Relaxed structures from a DFT study of gaseous Co(MeCp)(CO); name: carbonyl(methylcyclopentadienyl)cobalt

They can include metastable forms and fragments. An ion may have rearranged or come apart. Learned potentials proposed many of the starting structures.

The neutral form of Co(MeCp)(CO) (7 C, 1 Co, 7 H and 1 O atoms, triplet), relaxed in ωB97X-D3(BJ):
16
pbc="F F F"
Co 1.099 0.335 1.012
C -1.063 0.041 0.682
C -0.38 -0.185 -0.556
C -0.625 0.542 -1.848
C 0.545 -1.245 -0.346
C 0.44 -1.677 1.018
C -0.566 -0.879 1.644
H -1.837 0.791 0.85
H 0.259 0.497 -2.502
H -0.865 1.602 -1.673
H -1.471 0.096 -2.397
H 1.21 -1.662 -1.103
H 0.984 -2.503 1.476
H -0.893 -0.959 2.681
C 1.515 2.055 0.684
O 1.648 3.148 0.378

The cation of Co(MeCp)(CO) (7 C, 1 Co, 7 H and 1 O atoms, charge +1, quartet), relaxed in ωB97X-D3(BJ):
16
pbc="F F F"
Co 1.366 -0.068 0.442
C -0.532 -0.54 1.253
C -0.792 0.246 0.076
C -1.525 1.552 0.028
C -0.256 -0.469 -1.037
C 0.318 -1.68 -0.566
C 0.142 -1.733 0.857
H -0.842 -0.282 2.267
H -1.21 2.163 -0.83
H -1.39 2.13 0.953
H -2.604 1.355 -0.083
H -0.283 -0.134 -2.075
H 0.806 -2.44 -1.179
H 0.447 -2.548 1.515
C 2.794 0.943 -0.513
O 3.559 1.505 -1.108

The anion of Co(MeCp)(CO) (7 C, 1 Co, 7 H and 1 O atoms, charge -1, doublet), relaxed in ωB97X-D3(BJ):
16
pbc="F F F"
Co 1.071 0.642 0.792
C -1.214 -0.013 0.568
C -0.53 -0.224 -0.659
C -0.895 0.367 -1.995
C 0.529 -1.146 -0.409
C 0.498 -1.498 0.978
C -0.58 -0.79 1.578
H -2.059 0.663 0.714
H -0.007 0.462 -2.64
H -1.328 1.373 -1.878
H -1.635 -0.257 -2.532
H 1.217 -1.539 -1.161
H 1.165 -2.2 1.481
H -0.864 -0.823 2.632
C 2.002 2.005 1.142
O 2.629 2.977 1.389
